Relaxed point defects in VCoPt2 (P4/mmm)

Each is one defect in a periodic cell, named by the atoms that it adds and removes. Nearby atoms may have rearranged, and its site needn't be the most stable one. Unless it was free, the lattice is the bulk crystal's, which may come from another functional.

One Co vacancy (Co11Pt24V12, net moment 2.6 μB), relaxed in r2SCAN:
47
Lattice="3.8202 3.8202 -7.5558 -7.6404 -3.8202 -3.7779 -7.6404 3.8202 3.7779" pbc="T T T"
Pt -5.727 0 -9.443
Pt -3.813 1.91 -9.437
Pt -0.007 1.91 -9.438
V -3.82 0 -7.556
Co -9.55 1.928 -7.555
Co -5.746 1.934 -7.556
Co -1.912 1.906 -7.572
Co -5.728 -1.906 -7.539
Pt -5.731 -0.007 -5.673
Pt -1.913 0 -5.669
Pt -11.46 1.914 -5.665
Pt -7.64 1.91 -5.667
Pt -3.82 1.906 -5.669
Pt 0 1.91 -5.667
Pt -9.55 3.827 -5.66
Pt -5.733 3.819 -5.662
Pt -1.911 3.821 -5.669
V -7.621 -3.8 -3.78
Co -9.532 -1.909 -3.779
V -11.452 -0.002 -3.779
V -7.625 -0.016 -3.777
V -3.839 -0.021 -3.776
Co -9.535 1.886 -3.777
Co -5.731 1.893 -3.779
Co -1.923 1.899 -3.775
V -7.633 3.819 -3.778
V -3.82 3.82 -3.778
V -0.007 3.821 -3.778
Co -5.717 5.742 -3.78
Pt -13.37 0.008 -1.895
Pt -9.55 0 -1.889
Pt -5.731 -0.008 -1.883
Pt -1.91 0 -1.889
Pt -11.468 1.91 -1.896
Pt -7.639 1.908 -1.884
Pt -3.82 1.907 -1.886
Pt 0.007 1.911 -1.895
Pt -5.73 3.82 -1.887
Pt -1.907 3.821 -1.894
V -11.476 0.016 -0.001
V -7.649 0.002 0.001
V -3.814 0.003 -0.001
Co -9.569 1.909 0.001
Co -5.73 1.91 0
V -7.647 3.817 0.001
Pt -7.64 1.913 1.886
Pt -3.821 1.912 1.884
